Relaxed crystal structures

BeGeO3 (R-3c), relaxed in HSE06:
{"group": "R-3c", "cell": {"a": 4.635, "c": 13.287}, "sites": [["Be", "6a", 0, 0, 0.25], ["Ge", "6b", 0, 0, 0], ["O", "18e", 0.3356, 0, 0.25]]}
